Relaxed structures: Pnma Ni2Si(001) on Pnma MoO3(100)

4 cells of Ni2Si(001) on 5 of MoO3(100), with [010] along [010]; the film is strained by −0.3% and −0.7% in the plane and +0.7% along its normal. The learned potential PET-MAD placed the film on the substrate, for up to three pairs of terminations. DFT then relaxed up to 6 Å on each side of the interface, with the rest of the substrate held and the rest of the film rigid, and the same atoms of each slab alone.

The interface (30 Mo, 64 Ni, 90 O and 32 Si atoms), relaxed in r2SCAN+rVV10:
216
Lattice="3.6869 0 0 0 19.5073 0 0 0 48" pbc="T T F"
O 0.919 0.112 6.832
O 0.919 4.014 6.832
O 0.919 7.915 6.832
O 0.919 11.816 6.832
O 0.919 15.718 6.832
Mo 0.919 0.282 8.488
Mo 0.919 4.184 8.488
Mo 0.919 8.085 8.488
Mo 0.919 11.987 8.488
Mo 0.919 15.888 8.488
O 0.918 2.015 8.704
O 0.918 5.917 8.704
O 0.918 9.818 8.704
O 0.918 13.72 8.704
O 0.918 17.621 8.704
O 2.762 3.886 9.029
O 2.762 7.788 9.029
O 2.762 11.689 9.029
O 2.762 15.59 9.029
O 2.762 19.492 9.029
O 0.917 0.001 10.866
O 0.917 3.903 10.866
O 0.917 7.804 10.866
O 0.917 11.706 10.866
O 0.917 15.607 10.866
O 2.76 1.88 11.166
O 2.76 5.781 11.166
O 2.76 9.682 11.166
O 2.76 13.584 11.166
O 2.76 17.485 11.166
Mo 2.764 3.609 11.394
Mo 2.764 7.511 11.394
Mo 2.764 11.412 11.394
Mo 2.764 15.313 11.394
Mo 2.764 19.215 11.394
O 2.765 3.767 13.058
O 2.765 7.669 13.058
O 2.765 11.57 13.058
O 2.765 15.472 13.058
O 2.765 19.373 13.058
O 0.922 1.817 13.653
O 0.922 5.718 13.653
O 0.922 9.62 13.653
O 0.922 13.521 13.653
O 0.922 17.422 13.653
Mo 0.922 1.651 15.319
Mo 0.922 5.553 15.319
Mo 0.922 9.454 15.319
Mo 0.922 13.355 15.319
Mo 0.922 17.257 15.319
O 0.922 3.819 15.542
O 0.922 7.721 15.542
O 0.922 11.622 15.542
O 0.922 15.524 15.542
O 0.922 19.425 15.542
O 2.765 1.95 15.85
O 2.765 5.852 15.85
O 2.765 9.753 15.85
O 2.765 13.655 15.85
O 2.765 17.556 15.85
O 0.922 1.951 17.67
O 0.922 5.853 17.67
O 0.922 9.754 17.67
O 0.922 13.655 17.67
O 0.922 17.557 17.67
O 2.765 0.082 17.978
O 2.765 3.984 17.978
O 2.765 7.885 17.978
O 2.765 11.787 17.978
O 2.765 15.688 17.978
Mo 2.765 2.25 18.201
Mo 2.765 6.152 18.201
Mo 2.765 10.053 18.201
Mo 2.765 13.955 18.201
Mo 2.765 17.856 18.201
O 2.765 2.085 19.867
O 2.765 5.986 19.867
O 2.765 9.888 19.867
O 2.765 13.789 19.867
O 2.765 17.691 19.867
O 0.922 0.134 20.462
O 0.922 4.035 20.462
O 0.922 7.937 20.462
O 0.922 11.838 20.462
O 0.922 15.74 20.462
Mo 0.922 0.324 22.104
Mo 0.922 4.137 22.119
Mo 0.922 7.977 22.13
Mo 0.922 11.891 22.132
Mo 0.922 15.921 22.115
O 0.922 2.112 22.305
O 0.921 17.667 22.296
O 0.922 6.006 22.374
O 0.922 9.813 22.403
O 0.922 13.635 22.37
O 2.765 15.603 22.629
O 2.765 0.139 22.686
O 2.765 3.995 22.809
O 2.765 7.874 22.904
O 2.765 11.709 22.885
O 0.922 0.029 24.377
O 0.922 15.7 24.375
O 0.922 3.865 24.529
O 2.765 17.569 24.491
O 0.922 7.952 24.836
O 0.922 11.977 24.808
Mo 2.765 19.354 24.805
O 2.765 1.808 24.91
Mo 2.765 3.644 24.91
Mo 2.765 15.618 24.917
O 2.766 5.816 25.02
Mo 2.765 7.55 24.965
Mo 2.765 11.681 24.985
O 2.765 13.848 24.952
O 2.765 9.981 25.249
O 2.765 16.001 26.612
O 2.765 18.958 26.618
O 2.765 3.549 26.794
O 2.765 7.744 26.975
O 2.765 12.266 26.996
Si 2.765 13.461 28.132
Si 2.765 8.855 28.171
Si 2.765 19.024 28.246
Si 2.765 4.186 28.296
Ni 2.765 15.743 28.448
Ni 2.765 1.705 28.633
Ni 2.765 6.384 28.59
Ni 2.765 11.039 28.587
Ni 0.922 14.198 29.239
Ni 0.922 9.487 29.312
Ni 0.922 0.011 29.361
Ni 0.921 4.792 29.393
Si 0.922 16.538 29.609
Si 0.921 2.249 29.712
Si 0.922 7.04 29.715
Si 0.922 11.762 29.712
Ni 2.765 17.844 30.157
Ni 2.765 8.182 30.419
Ni 2.765 12.967 30.409
Ni 2.765 3.361 30.454
Ni 2.765 15.432 30.905
Ni 2.765 0.825 31.014
Ni 2.765 5.758 31.027
Ni 2.765 10.575 31.027
Si 0.922 9.367 31.648
Si 0.921 14.248 31.598
Si 0.922 19.078 31.609
Si 0.922 4.501 31.681
Ni 0.921 16.817 31.948
Ni 0.921 2.208 32
Ni 0.921 7.109 32.019
Ni 0.921 11.986 32.009
Ni 2.765 13.679 32.847
Ni 2.765 18.484 32.824
Ni 2.765 3.886 32.889
Ni 2.765 8.772 32.878
Si 2.765 1.615 33.235
Si 2.765 11.408 33.246
Si 2.765 16.237 33.208
Si 2.765 6.513 33.25
Ni 0.921 0.402 33.898
Ni 0.921 5.279 33.898
Ni 0.921 10.156 33.898
Ni 0.921 15.033 33.898
Ni 0.922 2.839 34.477
Ni 0.922 7.716 34.477
Ni 0.922 12.593 34.477
Ni 0.922 17.469 34.477
Si 2.765 4.033 35.156
Si 2.765 8.91 35.156
Si 2.765 13.787 35.156
Si 2.765 18.664 35.156
Ni 2.765 1.457 35.526
Ni 2.765 6.333 35.526
Ni 2.765 11.21 35.526
Ni 2.765 16.087 35.526
Ni 0.92 4.695 36.36
Ni 0.92 9.572 36.36
Ni 0.92 14.449 36.36
Ni 0.92 19.325 36.36
Si 0.921 2.11 36.72
Si 0.921 6.986 36.72
Si 0.921 11.863 36.72
Si 0.921 16.74 36.72
Ni 2.763 3.332 37.418
Ni 2.763 8.209 37.418
Ni 2.763 13.086 37.418
Ni 2.763 17.963 37.418
Ni 2.764 0.891 37.987
Ni 2.764 5.768 37.987
Ni 2.764 10.645 37.987
Ni 2.764 15.522 37.987
Si 0.921 4.548 38.653
Si 0.921 9.425 38.653
Si 0.921 14.302 38.653
Si 0.921 19.178 38.653
Ni 0.921 2.281 38.962
Ni 0.921 7.158 38.962
Ni 0.921 12.035 38.962
Ni 0.921 16.912 38.962
Ni 2.763 3.961 39.897
Ni 2.763 8.838 39.897
Ni 2.763 13.715 39.897
Ni 2.763 18.592 39.897
Si 2.764 1.72 40.443
Si 2.764 6.596 40.443
Si 2.764 11.473 40.443
Si 2.764 16.35 40.443
Ni 0.92 0.459 40.778
Ni 0.92 5.336 40.778
Ni 0.92 10.213 40.778
Ni 0.92 15.09 40.778
Ni 0.919 2.939 41.223
Ni 0.919 7.816 41.223
Ni 0.919 12.692 41.223
Ni 0.919 17.569 41.223

The strained slab of Pnma Ni2Si(001) alone (64 Ni and 32 Si atoms), relaxed in r2SCAN+rVV10:
96
Lattice="3.6869 0 0 0 19.5073 0 0 0 26.88" pbc="T T F"
Si 2.768 3.694 6.91
Si 2.768 8.571 6.91
Si 2.768 13.448 6.91
Si 2.768 18.325 6.91
Ni 2.768 1.239 7.241
Ni 2.768 6.115 7.241
Ni 2.768 10.992 7.241
Ni 2.768 15.869 7.241
Ni 0.925 4.498 8.014
Ni 0.925 9.375 8.014
Ni 0.925 14.252 8.014
Ni 0.925 19.128 8.014
Si 0.925 1.914 8.333
Si 0.925 6.791 8.333
Si 0.925 11.668 8.333
Si 0.925 16.545 8.333
Ni 2.768 3.057 9.118
Ni 2.768 7.934 9.118
Ni 2.768 12.811 9.118
Ni 2.768 17.688 9.118
Ni 2.768 0.606 9.671
Ni 2.768 5.483 9.671
Ni 2.768 10.36 9.671
Ni 2.768 15.236 9.671
Si 0.925 4.261 10.317
Si 0.925 9.138 10.317
Si 0.925 14.014 10.317
Si 0.925 18.891 10.317
Ni 0.925 1.981 10.671
Ni 0.925 6.858 10.671
Ni 0.925 11.735 10.671
Ni 0.925 16.612 10.671
Ni 2.768 3.667 11.561
Ni 2.768 8.544 11.561
Ni 2.768 13.421 11.561
Ni 2.768 18.298 11.561
Si 2.768 1.401 11.913
Si 2.768 6.277 11.913
Si 2.768 11.154 11.913
Si 2.768 16.031 11.913
Ni 0.925 0.177 12.587
Ni 0.925 5.053 12.587
Ni 0.925 9.93 12.587
Ni 0.925 14.807 12.587
Ni 0.925 2.614 13.165
Ni 0.925 7.49 13.165
Ni 0.925 12.367 13.165
Ni 0.925 17.244 13.165
Si 2.768 3.808 13.844
Si 2.768 8.685 13.844
Si 2.768 13.561 13.844
Si 2.768 18.438 13.844
Ni 2.768 1.231 14.215
Ni 2.768 6.108 14.215
Ni 2.768 10.985 14.215
Ni 2.768 15.862 14.215
Ni 0.923 4.47 15.048
Ni 0.923 9.346 15.048
Ni 0.923 14.223 15.048
Ni 0.923 19.1 15.048
Si 0.924 1.884 15.409
Si 0.924 6.761 15.409
Si 0.924 11.638 15.409
Si 0.924 16.515 15.409
Ni 2.766 3.107 16.107
Ni 2.766 7.984 16.107
Ni 2.766 12.861 16.107
Ni 2.766 17.737 16.107
Ni 2.767 0.666 16.675
Ni 2.767 5.543 16.675
Ni 2.767 10.419 16.675
Ni 2.767 15.296 16.675
Si 0.924 4.322 17.341
Si 0.924 9.199 17.341
Si 0.924 14.076 17.341
Si 0.924 18.953 17.341
Ni 0.924 2.056 17.65
Ni 0.924 6.933 17.65
Ni 0.924 11.81 17.65
Ni 0.924 16.686 17.65
Ni 2.766 3.736 18.586
Ni 2.766 8.613 18.586
Ni 2.766 13.489 18.586
Ni 2.766 18.366 18.586
Si 2.767 1.494 19.131
Si 2.767 6.371 19.131
Si 2.767 11.248 19.131
Si 2.767 16.125 19.131
Ni 0.923 0.234 19.466
Ni 0.923 5.111 19.466
Ni 0.923 9.987 19.466
Ni 0.923 14.864 19.466
Ni 0.922 2.713 19.911
Ni 0.922 7.59 19.911
Ni 0.922 12.467 19.911
Ni 0.922 17.344 19.911

The interface (30 Mo, 64 Ni, 90 O and 32 Si atoms), relaxed in r2SCAN+rVV10:
216
Lattice="3.6869 0 0 0 19.5073 0 0 0 48" pbc="T T F"
O 0.919 0.112 6.818
O 0.919 4.014 6.818
O 0.919 7.915 6.818
O 0.919 11.816 6.818
O 0.919 15.718 6.818
Mo 0.919 0.282 8.475
Mo 0.919 4.184 8.475
Mo 0.919 8.085 8.475
Mo 0.919 11.987 8.475
Mo 0.919 15.888 8.475
O 0.918 2.015 8.691
O 0.918 5.917 8.691
O 0.918 9.818 8.691
O 0.918 13.72 8.691
O 0.918 17.621 8.691
O 2.762 3.886 9.016
O 2.762 7.788 9.016
O 2.762 11.689 9.016
O 2.762 15.59 9.016
O 2.762 19.492 9.016
O 0.917 0.001 10.853
O 0.917 3.903 10.853
O 0.917 7.804 10.853
O 0.917 11.706 10.853
O 0.917 15.607 10.853
O 2.76 1.88 11.152
O 2.76 5.781 11.152
O 2.76 9.682 11.152
O 2.76 13.584 11.152
O 2.76 17.485 11.152
Mo 2.764 3.609 11.38
Mo 2.764 7.511 11.38
Mo 2.764 11.412 11.38
Mo 2.764 15.313 11.38
Mo 2.764 19.215 11.38
O 2.765 3.767 13.045
O 2.765 7.669 13.045
O 2.765 11.57 13.045
O 2.765 15.472 13.045
O 2.765 19.373 13.045
O 0.922 1.817 13.64
O 0.922 5.718 13.64
O 0.922 9.62 13.64
O 0.922 13.521 13.64
O 0.922 17.422 13.64
Mo 0.922 1.651 15.306
Mo 0.922 5.553 15.306
Mo 0.922 9.454 15.306
Mo 0.922 13.355 15.306
Mo 0.922 17.257 15.306
O 0.922 3.819 15.528
O 0.922 7.721 15.528
O 0.922 11.622 15.528
O 0.922 15.524 15.528
O 0.922 19.425 15.528
O 2.765 1.95 15.836
O 2.765 5.852 15.836
O 2.765 9.753 15.836
O 2.765 13.655 15.836
O 2.765 17.556 15.836
O 0.922 1.951 17.657
O 0.922 5.853 17.657
O 0.922 9.754 17.657
O 0.922 13.655 17.657
O 0.922 17.557 17.657
O 2.765 0.082 17.965
O 2.765 3.984 17.965
O 2.765 7.885 17.965
O 2.765 11.787 17.965
O 2.765 15.688 17.965
Mo 2.765 2.25 18.187
Mo 2.765 6.152 18.187
Mo 2.765 10.053 18.187
Mo 2.765 13.955 18.187
Mo 2.765 17.856 18.187
O 2.765 2.085 19.854
O 2.765 5.986 19.854
O 2.765 9.888 19.854
O 2.765 13.789 19.854
O 2.765 17.691 19.854
O 0.922 0.134 20.448
O 0.922 4.035 20.448
O 0.922 7.937 20.448
O 0.922 11.838 20.448
O 0.922 15.74 20.448
Mo 0.922 0.226 22.115
Mo 0.922 4.089 22.122
Mo 0.922 8.087 22.104
Mo 0.922 12.044 22.099
Mo 0.922 15.908 22.108
O 0.922 2.033 22.344
O 0.922 9.832 22.323
O 0.922 13.801 22.288
O 0.922 17.705 22.312
O 0.922 5.856 22.371
O 2.765 7.81 22.661
O 2.765 11.804 22.673
O 2.765 15.732 22.73
O 2.765 0.101 22.813
O 2.765 3.862 22.829
O 0.922 7.817 24.383
O 0.922 11.817 24.371
O 0.922 15.697 24.413
O 0.922 0.012 24.553
O 0.922 3.819 24.586
O 2.765 5.785 24.839
O 2.765 9.799 24.812
O 2.766 13.793 24.822
Mo 2.765 7.548 24.853
Mo 2.766 11.546 24.852
Mo 2.764 15.559 24.928
O 2.765 17.511 24.912
Mo 2.765 3.712 25.03
Mo 2.765 19.391 24.996
O 2.765 1.867 25.178
O 2.765 11.894 26.544
O 2.765 7.785 26.557
O 2.765 4.084 26.914
O 2.765 15.6 26.853
O 2.765 19.094 26.891
Ni 2.765 17.279 28.117
Ni 2.765 2.605 28.293
Ni 2.765 7.622 28.345
Ni 2.765 12.41 28.284
Si 2.765 0.245 28.438
Si 2.765 5.024 28.384
Si 2.765 14.752 28.365
Si 2.765 9.854 28.72
Ni 0.922 1.279 29.292
Ni 0.922 6.109 29.252
Ni 0.921 15.923 29.285
Ni 0.922 11.026 29.352
Ni 0.922 13.562 29.559
Ni 0.922 18.39 29.648
Ni 0.922 3.748 29.682
Ni 0.922 8.63 29.817
Si 2.765 17.148 30.36
Si 2.765 2.49 30.477
Si 2.765 7.311 30.514
Si 2.765 12.323 30.485
Ni 2.765 0.172 30.824
Ni 2.765 5.017 30.818
Ni 2.765 14.841 30.799
Ni 2.765 10.008 30.954
Ni 0.922 1.849 31.698
Ni 0.922 6.692 31.704
Ni 0.922 11.652 31.713
Ni 0.922 16.521 31.665
Si 0.922 4.417 32.021
Si 0.922 14.229 32
Si 0.922 19.068 32.011
Si 0.922 9.354 32.084
Ni 2.765 3.241 32.732
Ni 2.765 8.125 32.729
Ni 2.765 13.03 32.723
Ni 2.765 17.875 32.702
Ni 2.765 0.803 33.31
Ni 2.765 5.681 33.309
Ni 2.765 15.453 33.304
Ni 2.765 10.583 33.359
Si 0.922 2.012 33.984
Si 0.922 6.889 33.984
Si 0.922 11.766 33.984
Si 0.922 16.643 33.984
Ni 0.922 4.313 34.355
Ni 0.922 9.189 34.355
Ni 0.922 14.066 34.355
Ni 0.922 18.943 34.355
Ni 2.764 2.69 35.202
Ni 2.764 7.567 35.202
Ni 2.764 12.444 35.202
Ni 2.764 17.321 35.202
Si 2.764 0.113 35.57
Si 2.764 4.99 35.57
Si 2.764 9.866 35.57
Si 2.764 14.743 35.57
Ni 0.921 1.308 36.247
Ni 0.921 6.185 36.247
Ni 0.921 11.062 36.247
Ni 0.921 15.938 36.247
Ni 0.921 3.743 36.792
Ni 0.921 8.62 36.792
Ni 0.921 13.497 36.792
Ni 0.921 18.373 36.792
Si 2.765 2.568 37.524
Si 2.765 7.445 37.524
Si 2.765 12.322 37.524
Si 2.765 17.199 37.524
Ni 2.766 0.251 37.846
Ni 2.766 5.128 37.846
Ni 2.766 10.005 37.846
Ni 2.766 14.881 37.846
Ni 0.921 1.914 38.691
Ni 0.921 6.79 38.691
Ni 0.921 11.667 38.691
Ni 0.921 16.544 38.691
Si 0.923 4.447 39.028
Si 0.923 9.324 39.028
Si 0.923 14.201 39.028
Si 0.923 19.077 39.028
Ni 2.765 3.247 39.906
Ni 2.765 8.123 39.906
Ni 2.765 13 39.906
Ni 2.765 17.877 39.906
Ni 2.764 0.842 40.255
Ni 2.764 5.719 40.255
Ni 2.764 10.596 40.255
Ni 2.764 15.473 40.255
Si 0.922 2.037 40.997
Si 0.922 6.914 40.997
Si 0.922 11.79 40.997
Si 0.922 16.667 40.997
Ni 0.921 4.381 41.206
Ni 0.921 9.258 41.206
Ni 0.921 14.135 41.206
Ni 0.921 19.012 41.206

The strained slab of Pnma Ni2Si(001) alone (64 Ni and 32 Si atoms), relaxed in r2SCAN+rVV10:
96
Lattice="3.6869 0 0 0 19.5073 0 0 0 25.92" pbc="T T F"
Ni 2.765 2.562 6.504
Ni 2.765 7.438 6.504
Ni 2.765 12.316 6.504
Ni 2.765 17.192 6.504
Si 2.765 0.001 6.734
Si 2.765 4.877 6.734
Si 2.765 9.754 6.734
Si 2.765 14.631 6.734
Ni 0.922 1.202 7.434
Ni 0.922 6.078 7.434
Ni 0.922 10.955 7.434
Ni 0.922 15.832 7.434
Ni 0.922 3.677 7.818
Ni 0.922 8.554 7.817
Ni 0.922 13.43 7.818
Ni 0.922 18.307 7.817
Si 2.765 2.425 8.681
Si 2.765 7.302 8.681
Si 2.766 12.179 8.681
Si 2.765 17.056 8.681
Ni 2.766 0.095 9.042
Ni 2.766 4.973 9.042
Ni 2.766 9.849 9.042
Ni 2.766 14.726 9.042
Ni 0.922 1.754 9.862
Ni 0.922 6.631 9.862
Ni 0.922 11.508 9.862
Ni 0.922 16.385 9.862
Si 0.922 4.345 10.227
Si 0.922 9.222 10.227
Si 0.922 14.099 10.227
Si 0.922 18.975 10.227
Ni 2.766 3.15 10.909
Ni 2.766 8.027 10.909
Ni 2.766 12.904 10.909
Ni 2.766 17.78 10.909
Ni 2.766 0.716 11.495
Ni 2.766 5.592 11.495
Ni 2.766 10.469 11.495
Ni 2.766 15.346 11.495
Si 0.922 1.905 12.169
Si 0.922 6.782 12.169
Si 0.922 11.658 12.169
Si 0.922 16.535 12.169
Ni 0.922 4.205 12.54
Ni 0.922 9.082 12.54
Ni 0.922 13.959 12.54
Ni 0.922 18.835 12.54
Ni 2.765 2.583 13.387
Ni 2.765 7.459 13.387
Ni 2.765 12.336 13.387
Ni 2.765 17.213 13.387
Si 2.765 0.005 13.755
Si 2.765 4.882 13.755
Si 2.765 9.759 13.755
Si 2.765 14.636 13.755
Ni 0.921 1.2 14.432
Ni 0.921 6.077 14.432
Ni 0.921 10.954 14.432
Ni 0.921 15.831 14.432
Ni 0.921 3.635 14.977
Ni 0.921 8.512 14.977
Ni 0.921 13.389 14.977
Ni 0.921 18.266 14.977
Si 2.766 2.461 15.709
Si 2.766 7.338 15.709
Si 2.766 12.214 15.709
Si 2.766 17.091 15.709
Ni 2.766 0.143 16.031
Ni 2.766 5.02 16.031
Ni 2.766 9.897 16.031
Ni 2.766 14.774 16.031
Ni 0.922 1.806 16.876
Ni 0.922 6.683 16.876
Ni 0.922 11.56 16.876
Ni 0.922 16.436 16.876
Si 0.924 4.339 17.213
Si 0.924 9.216 17.213
Si 0.924 14.093 17.213
Si 0.924 18.97 17.213
Ni 2.765 3.139 18.091
Ni 2.765 8.016 18.091
Ni 2.765 12.893 18.091
Ni 2.765 17.77 18.091
Ni 2.765 0.735 18.44
Ni 2.765 5.612 18.44
Ni 2.765 10.488 18.44
Ni 2.765 15.365 18.44
Si 0.923 1.929 19.183
Si 0.923 6.806 19.183
Si 0.923 11.683 19.183
Si 0.923 16.56 19.183
Ni 0.921 4.274 19.392
Ni 0.921 9.15 19.392
Ni 0.921 14.027 19.392
Ni 0.921 18.904 19.392

The interface (30 Mo, 64 Ni, 90 O and 32 Si atoms), relaxed in r2SCAN+rVV10:
216
Lattice="3.6869 0 0 0 19.5073 0 0 0 48" pbc="T T F"
O 0.919 0.112 6.632
O 0.919 4.014 6.632
O 0.919 7.915 6.632
O 0.919 11.816 6.632
O 0.919 15.718 6.632
Mo 0.919 0.282 8.288
Mo 0.919 4.184 8.288
Mo 0.919 8.085 8.288
Mo 0.919 11.987 8.288
Mo 0.919 15.888 8.288
O 0.918 2.015 8.505
O 0.918 5.917 8.505
O 0.918 9.818 8.505
O 0.918 13.72 8.505
O 0.918 17.621 8.505
O 2.762 3.886 8.829
O 2.762 7.788 8.829
O 2.762 11.689 8.829
O 2.762 15.59 8.829
O 2.762 19.492 8.829
O 0.917 0.001 10.666
O 0.917 3.903 10.666
O 0.917 7.804 10.666
O 0.917 11.706 10.666
O 0.917 15.607 10.666
O 2.76 1.88 10.966
O 2.76 5.781 10.966
O 2.76 9.682 10.966
O 2.76 13.584 10.966
O 2.76 17.485 10.966
Mo 2.764 3.609 11.194
Mo 2.764 7.511 11.194
Mo 2.764 11.412 11.194
Mo 2.764 15.313 11.194
Mo 2.764 19.215 11.194
O 2.765 3.767 12.859
O 2.765 7.669 12.859
O 2.765 11.57 12.859
O 2.765 15.472 12.859
O 2.765 19.373 12.859
O 0.922 1.817 13.453
O 0.922 5.718 13.453
O 0.922 9.62 13.453
O 0.922 13.521 13.453
O 0.922 17.422 13.453
Mo 0.922 1.651 15.119
Mo 0.922 5.553 15.119
Mo 0.922 9.454 15.119
Mo 0.922 13.355 15.119
Mo 0.922 17.257 15.119
O 0.922 3.819 15.342
O 0.922 7.721 15.342
O 0.922 11.622 15.342
O 0.922 15.524 15.342
O 0.922 19.425 15.342
O 2.765 1.95 15.65
O 2.765 5.852 15.65
O 2.765 9.753 15.65
O 2.765 13.655 15.65
O 2.765 17.556 15.65
O 0.922 1.951 17.47
O 0.922 5.853 17.47
O 0.922 9.754 17.47
O 0.922 13.655 17.47
O 0.922 17.557 17.47
O 2.765 0.082 17.778
O 2.765 3.984 17.778
O 2.765 7.885 17.778
O 2.765 11.787 17.778
O 2.765 15.688 17.778
Mo 2.765 2.25 18.001
Mo 2.765 6.152 18.001
Mo 2.765 10.053 18.001
Mo 2.765 13.955 18.001
Mo 2.765 17.856 18.001
O 2.765 2.085 19.667
O 2.765 5.986 19.667
O 2.765 9.888 19.667
O 2.765 13.789 19.667
O 2.765 17.691 19.667
O 0.922 0.134 20.262
O 0.922 4.035 20.262
O 0.922 7.937 20.262
O 0.922 11.838 20.262
O 0.922 15.74 20.262
Mo 0.922 0.267 21.929
Mo 0.922 4.181 21.923
Mo 0.922 8.097 21.922
Mo 0.922 12.006 21.92
Mo 0.922 15.897 21.925
O 0.922 5.931 22.149
O 0.922 9.835 22.129
O 0.921 13.746 22.128
O 0.922 17.646 22.142
O 0.922 2.02 22.155
O 2.765 0.014 22.524
O 2.765 3.924 22.506
O 2.765 7.851 22.518
O 2.765 11.712 22.469
O 2.765 15.665 22.482
O 0.922 3.862 24.234
O 0.922 7.867 24.249
O 0.921 11.73 24.22
O 0.921 15.568 24.325
O 0.922 19.383 24.299
O 2.766 13.618 24.386
O 2.765 5.861 24.649
O 2.766 1.85 24.706
Mo 2.764 3.622 24.728
Mo 2.764 7.609 24.743
O 2.765 9.827 24.732
Mo 2.764 11.596 24.753
Mo 2.762 15.346 24.849
O 2.766 17.404 24.827
Mo 2.762 19.22 24.836
O 2.765 3.875 26.439
O 2.765 12.019 26.439
O 2.765 7.877 26.455
O 2.763 15.031 26.565
O 2.764 19.357 26.572
Ni 2.764 13.454 27.832
Ni 2.764 18.365 28.143
Ni 2.764 3.678 28.237
Ni 2.764 8.547 28.167
Si 0.921 17.215 28.743
Si 0.921 2.549 28.843
Si 0.921 12.434 28.769
Si 0.921 7.476 28.896
Ni 0.921 10.077 29.138
Ni 0.921 14.863 29.08
Ni 0.921 0.26 29.173
Ni 0.921 5.165 29.198
Ni 2.764 11.712 29.89
Ni 2.764 16.526 29.9
Ni 2.764 1.878 30.011
Ni 2.764 6.764 30.031
Si 2.764 14.234 30.228
Si 2.764 9.447 30.307
Si 2.764 19.125 30.333
Si 2.764 4.522 30.359
Ni 0.921 13.075 31.046
Ni 0.921 3.315 31.095
Ni 0.921 8.219 31.1
Ni 0.921 17.927 31.051
Ni 0.921 0.868 31.625
Ni 0.921 10.657 31.613
Ni 0.921 15.505 31.556
Ni 0.921 5.772 31.651
Si 2.764 11.873 32.236
Si 2.764 16.708 32.234
Si 2.764 2.095 32.291
Si 2.764 7.004 32.3
Ni 2.764 4.365 32.641
Ni 2.764 9.268 32.621
Ni 2.764 14.143 32.599
Ni 2.764 18.98 32.632
Ni 0.92 2.69 33.521
Ni 0.92 7.578 33.528
Ni 0.92 12.451 33.499
Ni 0.921 17.311 33.495
Si 0.921 0.091 33.852
Si 0.921 4.968 33.852
Si 0.921 9.845 33.852
Si 0.921 14.722 33.852
Ni 2.764 1.286 34.528
Ni 2.764 6.163 34.528
Ni 2.764 11.04 34.528
Ni 2.764 15.917 34.528
Ni 2.763 3.726 35.112
Ni 2.763 8.603 35.112
Ni 2.763 13.48 35.112
Ni 2.763 18.357 35.112
Si 0.921 2.532 35.789
Si 0.921 7.409 35.789
Si 0.921 12.286 35.789
Si 0.921 17.163 35.789
Ni 0.921 0.231 36.156
Ni 0.921 5.108 36.156
Ni 0.921 9.985 36.156
Ni 0.921 14.862 36.156
Ni 2.764 1.88 36.996
Ni 2.764 6.757 36.996
Ni 2.764 11.633 36.996
Ni 2.764 16.51 36.996
Si 2.764 4.469 37.383
Si 2.764 9.345 37.383
Si 2.764 14.222 37.383
Si 2.764 19.099 37.383
Ni 0.92 3.254 38.049
Ni 0.92 8.131 38.049
Ni 0.92 13.008 38.049
Ni 0.92 17.884 38.049
Ni 0.92 0.809 38.572
Ni 0.92 5.686 38.572
Ni 0.92 10.563 38.572
Ni 0.92 15.44 38.572
Si 2.765 2.042 39.285
Si 2.765 6.919 39.285
Si 2.765 11.796 39.285
Si 2.765 16.673 39.285
Ni 2.763 4.279 39.702
Ni 2.763 9.156 39.702
Ni 2.763 14.033 39.702
Ni 2.763 18.91 39.702
Ni 0.92 2.698 40.504
Ni 0.92 7.574 40.504
Ni 0.92 12.451 40.504
Ni 0.92 17.328 40.504
Si 0.919 0.136 40.871
Si 0.919 5.013 40.871
Si 0.919 9.889 40.871
Si 0.919 14.766 40.871
Ni 2.762 1.291 41.389
Ni 2.762 6.167 41.389
Ni 2.762 11.044 41.389
Ni 2.762 15.921 41.389
